Relaxed structures from a DFT study of Ge on P's site in InP (F-43m)

They can include metastable forms and reference structures, such as a clean host or a free molecule. Learned potentials proposed many of the starting structures, and made any amorphous part.

A periodic cell (GeIn128P127, charge -1), relaxed in DD-r2SCAN (10.3% exact exchange):
256
Lattice="-11.784 11.784 11.784 11.784 -11.784 11.784 11.784 11.784 -11.784" pbc="T T T"
In 11.791 8.838 -8.83
In 8.838 11.785 -8.836
P 13.262 7.364 -7.359
P 10.312 10.311 -7.363
P 7.364 13.259 -7.363
In 11.784 5.89 -5.89
In 17.673 5.889 -5.889
In 8.837 8.837 -5.894
P 7.359 4.425 -4.417
P 19.147 4.416 -4.418
P 4.418 7.365 -4.419
P 10.31 7.365 -4.419
P 7.359 10.305 -4.42
P 10.298 13.244 -4.419
P 4.418 13.257 -4.419
In 5.89 2.947 -2.944
In 11.784 2.943 -2.945
In 2.948 5.894 -2.942
In 8.836 5.893 -2.944
In 14.732 5.889 -2.948
In 5.889 8.836 -2.942
In 11.784 8.84 -2.947
In 2.947 11.783 -2.944
In 8.83 11.777 -2.946
In 5.893 14.731 -2.947
P 1.474 1.475 -1.473
P 19.153 1.476 -1.468
P 4.419 4.42 -1.47
P 10.312 4.419 -1.475
P 16.203 4.416 -1.474
P 1.474 7.366 -1.47
P 7.363 7.364 -1.47
P 13.262 7.366 -1.478
P 4.418 10.31 -1.47
P 10.309 10.309 -1.473
P 1.473 13.259 -1.475
P 7.362 13.255 -1.473
P 4.42 16.209 -1.478
In 0.001 0.001 0.001
In 17.672 0.012 0.013
In 2.945 2.947 0.003
In 8.838 2.945 -0.001
In 14.729 2.943 -0.001
In 0 5.891 0.003
In 5.89 5.893 0.01
In 11.791 5.892 -0.007
In 17.674 5.89 -0.001
In 2.946 8.837 0.009
In 8.836 8.839 0.003
In 5.892 11.783 0.003
In 11.782 11.782 0.001
In 2.945 14.737 -0.007
In 8.836 14.729 0.001
In 2.943 20.621 -0.001
P 1.474 -1.473 1.475
P 19.153 -1.469 1.476
P -1.472 1.474 1.475
P 4.418 1.46 1.46
P 10.312 1.471 1.472
P 16.202 1.486 1.486
P 1.474 4.421 1.475
P 7.369 4.415 1.471
P 13.258 4.419 1.472
P 4.418 7.365 1.48
P 10.323 7.365 1.46
P 1.468 10.315 1.471
P 7.363 10.309 1.475
P 13.257 10.309 1.475
P 4.419 13.27 1.46
P 10.309 13.255 1.475
P 1.473 16.205 1.472
P 7.362 16.203 1.475
P -1.461 19.149 1.486
In 5.89 -2.944 2.947
In 11.784 -2.945 2.943
In 2.945 0.003 2.947
In 8.838 -0.002 2.945
In 14.729 -0.001 2.943
In 0.001 2.948 2.948
In 5.888 2.934 2.934
In 11.785 2.945 2.945
In -2.944 5.891 2.947
In 8.85 5.895 2.934
In 14.727 5.893 2.947
In -0.013 8.835 2.934
In 11.78 8.839 2.947
In 2.949 11.796 2.934
In 8.835 11.782 2.948
In -0.002 14.732 2.945
In 5.892 14.727 2.947
In 2.947 17.674 2.947
In 17.675 2.953 2.954
In 2.946 5.892 2.964
In 5.891 8.838 2.964
P 7.359 -4.418 4.425
P 19.147 -4.418 4.416
P 4.419 -1.47 4.421
P 10.312 -1.475 4.419
P 16.203 -1.474 4.416
P 1.474 1.474 4.421
P 7.369 1.47 4.415
P 13.258 1.471 4.419
P -1.472 4.421 4.421
P 4.431 4.398 4.398
P 10.313 4.415 4.415
P 16.201 4.425 4.425
P -4.417 7.366 4.421
P 1.451 7.378 4.398
P 7.385 7.352 4.398
P 13.253 7.364 4.421
P -1.476 10.315 4.415
P 4.406 10.332 4.398
P 10.309 10.309 4.421
P -4.422 13.259 4.419
P 1.468 13.26 4.415
P 7.363 13.256 4.421
P -1.475 16.205 4.419
P 4.418 16.2 4.421
In 11.784 -5.891 5.89
In 17.673 -5.89 5.889
In 2.948 -2.943 5.895
In 8.836 -2.944 5.894
In 14.732 -2.948 5.889
In 0 0.003 5.892
In 5.89 0.009 5.893
In 11.791 -0.008 5.892
In 17.674 -0.001 5.89
In -2.944 2.947 5.892
In 8.85 2.934 5.896
In 14.727 2.947 5.894
In 2.946 2.963 5.893
In -5.889 5.894 5.895
In 0.017 5.892 5.893
In 5.893 5.891 5.891
In 11.774 5.893 5.893
In -2.937 8.837 5.893
In 2.944 8.839 5.891
In 8.82 8.838 5.893
In 14.726 8.836 5.895
In -5.891 11.783 5.894
In -0.013 11.796 5.896
In 5.891 11.767 5.893
In 11.78 11.783 5.892
In -2.954 14.737 5.892
In 2.946 14.721 5.893
In 8.836 14.727 5.892
P 13.262 -7.359 7.364
P 4.418 -4.419 7.365
P 10.31 -4.419 7.365
P 1.474 -1.47 7.366
P 7.363 -1.47 7.364
P 13.262 -1.479 7.367
P 4.418 1.48 7.365
P 10.323 1.46 7.366
P -4.417 4.42 7.366
P 1.452 4.398 7.378
P 7.385 4.398 7.353
P 13.253 4.42 7.364
P -7.366 7.365 7.365
P -1.466 7.365 7.365
Ge 4.418 7.365 7.365
P 10.303 7.365 7.365
P -4.417 10.31 7.364
P 1.451 10.332 7.353
P 7.385 10.332 7.378
P 13.253 10.31 7.366
P 4.418 13.25 7.365
P -7.366 13.257 7.365
P -1.486 13.27 7.366
P 1.474 16.2 7.364
In 11.791 -8.831 8.838
In 8.837 -5.894 8.837
In 5.889 -2.943 8.836
In 11.784 -2.947 8.84
In 2.946 0.009 8.837
In 8.836 0.003 8.839
In -0.013 2.934 8.835
In 11.78 2.947 8.839
In 5.891 2.963 8.838
In -2.937 5.893 8.837
In 2.944 5.891 8.839
In 8.82 5.892 8.838
In 14.726 5.894 8.836
In -5.889 8.836 8.836
In 0.017 8.838 8.838
In 5.892 8.839 8.839
In 11.774 8.837 8.837
In -2.944 11.783 8.839
In 2.946 11.767 8.838
In 8.85 11.796 8.835
In 5.89 14.721 8.837
P 10.312 -7.363 10.311
P 7.359 -4.42 10.306
P 4.418 -1.47 10.31
P 10.309 -1.473 10.309
P 1.468 1.47 10.316
P 7.363 1.474 10.31
P -1.476 4.415 10.316
P 4.406 4.398 10.332
P 10.309 4.421 10.31
P -4.417 7.364 10.31
P 1.452 7.352 10.332
P 7.385 7.378 10.332
P 13.253 7.366 10.31
P -7.367 10.305 10.306
P -1.472 10.309 10.31
P 4.431 10.332 10.332
P 10.313 10.315 10.316
P -4.42 13.255 10.309
P 1.474 13.255 10.31
In 8.838 -8.836 11.785
In 2.947 -2.944 11.783
In 8.83 -2.946 11.777
In 5.892 0.003 11.783
In 11.782 0.001 11.783
In 2.949 2.934 11.797
In 8.835 2.948 11.782
In -5.891 5.893 11.783
In -0.013 5.895 11.797
In 5.891 5.892 11.767
In 11.78 5.891 11.783
In -2.944 8.839 11.783
In 2.946 8.838 11.767
In 8.85 8.835 11.797
In -5.893 11.777 11.777
In 0.001 11.782 11.782
P 10.298 -4.419 13.244
P 7.364 -7.363 13.259
P 4.418 -4.419 13.257
P 7.362 -1.473 13.256
P 4.419 1.46 13.27
P 10.309 1.475 13.256
P 1.468 4.415 13.26
P 7.363 4.421 13.256
P -7.366 7.365 13.257
P -1.486 7.365 13.27
P 4.418 7.365 13.25
P -4.42 10.309 13.256
P 1.474 10.309 13.256
In 5.893 -2.947 14.731
In 2.945 -0.008 14.738
In 8.836 0.001 14.729
In -0.002 2.945 14.732
In 5.892 2.947 14.727
In -2.954 5.892 14.738
In 2.946 5.893 14.721
In 8.836 5.891 14.727
In 5.89 8.837 14.721
P 4.42 -1.479 16.209
P 1.473 1.471 16.205
P -1.475 4.419 16.205
P 4.418 4.42 16.2
P 1.474 7.364 16.2
In 2.947 2.947 17.674
P -1.461 1.486 19.149
In 2.943 -0.001 20.621

A periodic cell (GeIn128P127, net moment 1 μB), relaxed in r2SCAN:
256
Lattice="-11.8135 11.8135 11.8135 11.8135 -11.8135 11.8135 11.8135 11.8135 -11.8135" pbc="T T T"
In 11.813 11.804 -11.803
P 13.292 10.33 -10.33
In 11.813 8.858 -8.857
In 8.861 11.816 -8.859
P 7.382 7.386 -7.381
P 13.291 7.384 -7.383
P 10.336 10.337 -7.383
P 7.399 13.307 -7.385
In 5.909 5.916 -5.893
In 11.813 5.91 -5.909
In 8.858 8.864 -5.903
In 5.93 11.837 -5.903
P 7.386 4.429 -4.427
P 13.292 4.437 -4.436
P 19.192 4.426 -4.426
P 4.461 7.393 -4.395
P 10.336 7.384 -4.43
P 7.389 10.343 -4.424
P 4.433 13.295 -4.426
In 5.905 2.955 -2.952
In 11.813 2.964 -2.963
In 17.716 2.952 -2.951
In 8.861 5.908 -2.951
In 14.768 5.908 -2.954
In 11.813 8.859 -2.953
In 5.908 14.771 -2.951
In 5.93 8.864 -2.93
In 2.957 11.818 -2.948
In 8.865 11.817 -2.95
P 1.478 1.461 -1.46
P 7.382 1.478 -1.477
P 13.291 1.493 -1.493
P 19.195 1.476 -1.475
P 4.429 4.431 -1.475
P 10.338 4.431 -1.477
P 16.242 4.432 -1.476
P 1.477 7.383 -1.479
P 7.399 7.382 -1.46
P 13.29 7.383 -1.476
P 4.433 10.341 -1.472
P 10.339 10.336 -1.475
P 1.476 13.295 -1.472
P 7.384 13.291 -1.475
P 4.428 16.245 -1.476
P 1.476 19.197 -1.476
In 5.902 0.003 -0.002
In 11.809 0.023 -0.023
In 17.718 0.002 0.002
In 2.953 2.954 0
In 8.857 2.957 -0.002
In 14.767 2.954 0
In 20.671 2.952 0.004
In 5.906 5.906 0
In 11.814 5.906 0.001
In 17.717 5.906 0.003
In 2.953 8.86 -0.004
In 8.869 8.86 0.011
In 5.908 11.816 0.004
In 11.812 11.812 0.002
In 2.954 14.77 0.003
In 0 17.72 0
P 13.281 -1.442 1.445
P 7.378 -1.473 1.473
P 19.2 -1.474 1.476
P -1.476 1.476 1.478
P 4.428 1.478 1.478
P 10.332 1.482 1.473
P 16.243 1.478 1.477
P 1.476 4.431 1.475
P 7.382 4.431 1.478
P 13.289 4.429 1.478
P -1.477 7.384 1.475
P 4.428 7.384 1.475
P 10.343 7.381 1.483
P 16.241 7.384 1.479
P 1.475 10.337 1.475
P 7.383 10.335 1.478
P -1.477 13.29 1.476
P 4.428 13.291 1.478
P 10.333 13.287 1.475
P 1.476 16.246 1.479
P -1.477 19.196 1.478
In 8.855 0.005 2.949
In 5.91 -2.953 2.954
In 17.722 -2.94 2.962
In 2.954 -0.001 2.955
In 14.767 -0.006 2.953
In 11.813 2.949 2.954
In 0.001 2.954 2.952
In 5.904 2.956 2.952
In 17.719 2.954 2.953
In -2.953 5.908 2.952
In 2.952 5.908 2.951
In 8.86 5.906 2.955
In 14.765 5.904 2.955
In -0.001 8.86 2.951
In 5.905 8.859 2.952
In 11.815 8.861 2.957
In -2.951 11.811 2.952
In 2.951 11.813 2.952
In 8.857 11.812 2.955
In 0 14.767 2.954
In 5.906 14.767 2.953
In -2.954 17.724 2.957
In 2.956 17.722 2.955
P 7.385 -4.431 4.43
P 4.431 -1.477 4.431
P 10.332 -1.473 4.414
P 16.275 -1.442 4.439
P 1.477 1.477 4.43
P 7.379 1.481 4.431
P 13.29 1.474 4.43
P -1.471 4.437 4.428
P 4.427 4.432 4.43
P 10.336 4.428 4.431
P 16.242 4.429 4.431
P -4.431 7.383 4.43
P 1.475 7.384 4.429
P 7.383 7.383 4.43
P 13.289 7.382 4.431
P -1.477 10.336 4.431
P 4.423 10.331 4.428
P 10.336 10.337 4.431
P -4.427 13.287 4.434
P 1.476 13.29 4.43
P 7.366 13.274 4.428
P -1.477 16.244 4.429
P 4.431 16.245 4.431
Ge 13.265 -4.405 4.455
In 5.91 -5.907 5.907
In 2.955 -2.953 5.907
In 8.876 -2.961 5.9
In 14.822 -2.952 5.908
In -0.001 0.001 5.906
In 5.91 -0.003 5.907
In 11.82 -0.017 5.9
In 8.862 2.949 5.907
In 14.766 2.949 5.907
In -2.944 2.964 5.907
In 2.953 2.954 5.906
In 0.001 5.91 5.907
In 5.906 5.907 5.906
In 11.813 5.904 5.907
In 17.719 5.906 5.905
In -2.954 8.859 5.907
In 2.949 8.858 5.907
In 8.859 8.86 5.906
In 14.763 8.861 5.905
In -5.91 11.812 5.908
In 0 11.814 5.907
In 5.896 11.804 5.907
In 11.809 11.815 5.91
In 8.836 14.743 5.911
In -2.952 14.769 5.908
In 2.954 14.768 5.905
P 13.281 -7.415 7.418
P 4.431 -4.429 7.384
P 10.332 -4.446 7.388
P 1.475 -1.477 7.383
P 7.39 -1.481 7.379
P 13.306 -1.473 7.388
P -1.475 1.479 7.383
P 4.43 1.476 7.384
P 10.341 1.47 7.379
P -4.43 4.431 7.382
P 1.477 4.431 7.384
P 7.383 4.429 7.384
P 13.289 4.428 7.384
P -1.477 7.384 7.384
P 4.429 7.382 7.384
P 10.337 7.384 7.383
P 16.237 7.381 7.377
P -4.433 10.336 7.381
P 1.475 10.337 7.384
P 7.381 10.334 7.383
P -7.383 13.287 7.386
P -1.477 13.292 7.381
P 4.428 13.29 7.382
P 10.33 13.284 7.39
In 11.82 -2.961 8.844
In 11.809 -8.884 8.884
In 8.855 -5.911 8.865
In 14.767 -5.907 8.854
In 5.91 -2.954 8.858
In 2.955 -0.003 8.858
In 8.863 -0.003 8.857
In 11.813 2.949 8.858
In -0.002 2.956 8.859
In 5.907 2.953 8.859
In -2.956 5.908 8.859
In 2.949 5.91 8.86
In 8.862 5.905 8.858
In 14.765 5.906 8.86
In -5.918 8.86 8.851
In -0.004 8.864 8.861
In 5.904 8.861 8.859
In 11.814 8.86 8.861
In -8.862 11.812 8.863
In -2.957 11.817 8.855
In 2.952 11.816 8.859
In 8.856 11.808 8.864
P 10.332 -7.387 10.342
P 7.379 -4.429 10.341
P 4.43 -1.477 10.337
P 10.341 -1.481 10.33
P 1.473 1.473 10.334
P 7.383 1.476 10.337
P -1.48 4.429 10.334
P 4.427 4.433 10.339
P 10.336 4.429 10.337
P -4.447 7.382 10.321
P 1.474 7.386 10.338
P 7.386 7.387 10.334
P -7.385 10.335 10.336
P -1.483 10.343 10.331
P 4.431 10.34 10.334
P 10.337 10.334 10.339
In 11.813 -5.907 11.81
In 2.953 -2.954 11.814
In 8.862 -2.954 11.81
In 5.907 -0.001 11.813
In 11.813 -0.002 11.81
In 2.953 2.946 11.806
In -2.956 2.955 11.815
In 8.861 2.953 11.813
In -5.908 5.906 11.814
In -0.014 5.916 11.811
In 5.914 5.907 11.806
In -8.86 8.859 11.815
In -2.977 8.864 11.79
In 2.944 8.874 11.811
In 8.861 8.861 11.816
P 7.382 -7.382 13.292
P 1.477 -1.477 13.291
P 7.383 -1.477 13.29
P 4.427 1.479 13.293
P -4.432 4.431 13.291
P 1.461 4.423 13.283
P 7.381 4.433 13.293
P -7.383 7.384 13.292
P -1.512 7.393 13.259
P 4.437 7.398 13.283
In 2.991 5.869 14.729
In -0.002 8.861 14.711
In 5.906 -2.954 14.767
In 2.949 0 14.771
In 5.914 2.946 14.767
In -0.014 2.951 14.776
In -2.947 5.906 14.766
P 4.429 -1.477 16.243
P 1.474 1.478 16.246
P -1.512 4.398 16.253
P 4.437 4.423 16.259
In 2.944 2.951 17.734
In -0.002 5.851 17.722
P 1.475 -1.476 19.197

A periodic cell (GeIn128P127, charge -1), relaxed in r2SCAN:
256
Lattice="-11.8135 11.8135 11.8135 11.8135 -11.8135 11.8135 11.8135 11.8135 -11.8135" pbc="T T T"
In 11.82 8.86 -8.852
In 8.86 11.814 -8.858
P 13.295 7.382 -7.377
P 10.338 10.337 -7.381
P 7.383 13.292 -7.381
In 11.814 5.905 -5.905
In 17.717 5.903 -5.904
In 8.859 8.859 -5.909
P 7.377 4.436 -4.428
P 19.195 4.427 -4.429
P 4.429 7.383 -4.43
P 10.336 7.383 -4.43
P 7.377 10.331 -4.431
P 4.429 13.29 -4.43
P 10.323 13.277 -4.43
In 5.905 2.954 -2.951
In 11.814 2.95 -2.952
In 8.859 5.908 -2.951
In 14.769 5.903 -2.956
In 11.814 8.862 -2.954
In 2.954 11.813 -2.951
In 8.852 11.806 -2.953
In 5.908 14.768 -2.954
In 2.955 5.909 -2.95
In 5.904 8.858 -2.95
P 1.478 1.478 -1.477
P 19.201 1.479 -1.472
P 4.43 4.431 -1.473
P 10.338 4.43 -1.478
P 16.244 4.427 -1.478
P 1.477 7.384 -1.473
P 7.382 7.383 -1.473
P 13.295 7.385 -1.482
P 4.429 10.335 -1.473
P 10.335 10.335 -1.477
P 1.476 13.292 -1.478
P 7.381 13.289 -1.477
P 4.431 16.249 -1.482
In 0.001 0.001 0.001
In 17.716 0.012 0.013
In 2.952 2.954 0.003
In 8.86 2.953 -0.001
In 14.765 2.95 -0.001
In 0 5.906 0.003
In 5.905 5.908 0.01
In 11.82 5.907 -0.007
In 17.718 5.905 -0.001
In 2.954 8.859 0.01
In 8.859 8.861 0.003
In 5.907 11.813 0.003
In 11.812 11.812 0.001
In 2.953 14.774 -0.007
In 8.858 14.766 0.001
In 2.951 20.672 -0.001
P 1.478 -1.477 1.479
P 19.201 -1.473 1.479
P -1.476 1.478 1.478
P 4.429 1.464 1.464
P 10.338 1.475 1.476
P 16.243 1.49 1.49
P 1.478 4.432 1.478
P 7.387 4.426 1.475
P 13.291 4.43 1.475
P 4.429 7.383 1.484
P 10.349 7.384 1.464
P 1.472 10.341 1.475
P 7.381 10.335 1.478
P 4.43 13.303 1.464
P 10.335 13.289 1.478
P 1.476 16.245 1.475
P -1.464 19.196 1.49
In 5.903 2.941 2.941
In 8.872 5.91 2.941
In -0.013 8.856 2.941
In 2.956 11.826 2.941
In 5.905 -2.951 2.955
In 11.814 -2.952 2.951
In 2.952 0.003 2.955
In 8.86 -0.002 2.953
In 14.765 -0.001 2.951
In 0.001 2.955 2.955
In 11.814 2.953 2.953
In 17.719 2.961 2.961
In -2.951 5.906 2.955
In 2.953 5.907 2.971
In 14.764 5.908 2.955
In 5.906 8.86 2.971
In 11.81 8.861 2.955
In 8.858 11.812 2.955
In -0.001 14.768 2.953
In 5.907 14.764 2.955
In 2.954 17.718 2.955
P 7.377 -4.429 4.436
P 19.195 -4.429 4.427
P 4.43 -1.474 4.432
P 10.338 -1.479 4.431
P 16.244 -1.478 4.427
P 1.478 1.478 4.432
P 7.387 1.474 4.426
P 13.291 1.475 4.431
P -1.476 4.432 4.432
P 4.442 4.409 4.41
P 10.339 4.426 4.426
P 16.242 4.436 4.436
P -4.428 7.384 4.432
P 1.455 7.396 4.41
P 7.403 7.371 4.41
P 13.287 7.383 4.432
P -1.48 10.341 4.426
P 10.335 10.335 4.432
P 4.417 10.357 4.41
P -4.433 13.292 4.431
P 1.472 13.292 4.426
P 7.381 13.289 4.432
P -1.479 16.245 4.431
P 4.429 16.24 4.432
In 11.814 -5.905 5.905
In 17.717 -5.904 5.904
In 2.955 -2.95 5.91
In 8.859 -2.951 5.909
In 14.769 -2.956 5.904
In 0 0.003 5.906
In 5.905 0.009 5.908
In 11.82 -0.008 5.907
In 17.718 -0.001 5.905
In 8.872 2.941 5.911
In -2.951 2.954 5.906
In 2.953 2.971 5.907
In 14.764 2.954 5.908
In -5.904 5.909 5.909
In 0.017 5.907 5.907
In 5.907 5.906 5.906
In 11.804 5.908 5.908
In -2.945 8.859 5.908
In 2.952 8.861 5.906
In 8.842 8.86 5.907
In 14.763 8.858 5.909
In -5.905 11.812 5.908
In -0.013 11.826 5.911
In 5.906 11.796 5.907
In 11.81 11.813 5.906
In -2.961 14.774 5.907
In 2.954 14.758 5.908
In 8.859 14.764 5.906
P 13.295 -7.378 7.382
P 4.429 -4.43 7.384
P 10.336 -4.43 7.384
P 1.477 -1.474 7.385
P 7.382 -1.474 7.383
P 13.295 -1.483 7.385
P 4.429 1.484 7.384
P 10.349 1.464 7.384
P -4.428 4.431 7.385
P 1.456 4.41 7.397
P 7.403 4.409 7.371
P 13.287 4.431 7.383
P -7.384 7.383 7.384
P -1.47 7.383 7.384
Ge 4.43 7.383 7.384
P 10.329 7.383 7.384
P -4.428 10.335 7.383
P 13.287 10.335 7.385
P 1.455 10.357 7.371
P 7.403 10.357 7.397
P -7.384 13.29 7.384
P -1.49 13.303 7.384
P 4.429 13.283 7.384
P 1.477 16.24 7.383
In 11.82 -8.853 8.86
In 8.859 -5.909 8.859
In 5.904 -2.95 8.858
In 11.814 -2.955 8.863
In 2.954 0.009 8.859
In 8.859 0.003 8.861
In -0.013 2.941 8.857
In 5.906 2.971 8.86
In 11.81 2.954 8.861
In -2.945 5.908 8.859
In 2.952 5.906 8.862
In 8.842 5.907 8.86
In 14.763 5.909 8.858
In -5.904 8.858 8.858
In 0.017 8.86 8.86
In 5.907 8.861 8.862
In 11.804 8.859 8.859
In -2.951 11.813 8.861
In 2.953 11.796 8.86
In 8.872 11.826 8.857
In 5.905 14.758 8.859
P 10.338 -7.382 10.337
P 7.377 -4.432 10.331
P 4.429 -1.474 10.336
P 10.335 -1.477 10.335
P 1.472 1.474 10.341
P 7.381 1.478 10.335
P -1.48 4.426 10.341
P 10.335 4.432 10.335
P -4.428 7.383 10.336
P 13.287 7.384 10.336
P -7.385 10.331 10.331
P -1.476 10.335 10.335
P 10.339 10.341 10.341
P -4.431 13.288 10.335
P 1.478 13.289 10.335
P 4.417 4.409 10.358
P 1.456 7.371 10.358
P 7.403 7.396 10.358
P 4.442 10.357 10.358
In 8.86 -8.859 11.815
In 2.954 -2.951 11.813
In 8.852 -2.954 11.806
In 5.907 0.003 11.813
In 11.812 0.001 11.812
In 2.956 2.941 11.826
In 8.858 2.955 11.812
In -5.905 5.908 11.813
In -0.013 5.91 11.826
In 5.906 5.907 11.797
In 11.81 5.906 11.813
In -2.951 8.861 11.813
In 2.953 8.86 11.797
In 8.872 8.856 11.826
In -5.908 11.806 11.806
In 0.001 11.812 11.812
P 7.383 -7.382 13.292
P 4.429 -4.43 13.29
P 10.323 -4.431 13.278
P 1.476 -1.479 13.292
P 7.381 -1.477 13.289
P 4.43 1.464 13.303
P 10.335 1.478 13.289
P -4.433 4.43 13.292
P 1.472 4.426 13.293
P 7.381 4.432 13.289
P -7.384 7.383 13.291
P -1.49 7.384 13.303
P 4.429 7.383 13.283
P -4.431 10.335 13.289
P 1.478 10.335 13.289
In 5.908 -2.955 14.768
In 2.953 -0.008 14.775
In 8.858 0.001 14.766
In -0.001 2.953 14.769
In 5.907 2.954 14.764
In -2.961 5.907 14.775
In 2.954 5.908 14.758
In 8.859 5.906 14.764
In 5.905 8.859 14.758
P 4.431 -1.483 16.25
P 1.476 1.475 16.246
P -1.479 4.43 16.246
P 4.429 4.431 16.241
P 1.477 7.383 16.241
In 2.954 2.954 17.718
P -1.464 1.49 19.197
In 2.951 -0.001 20.673
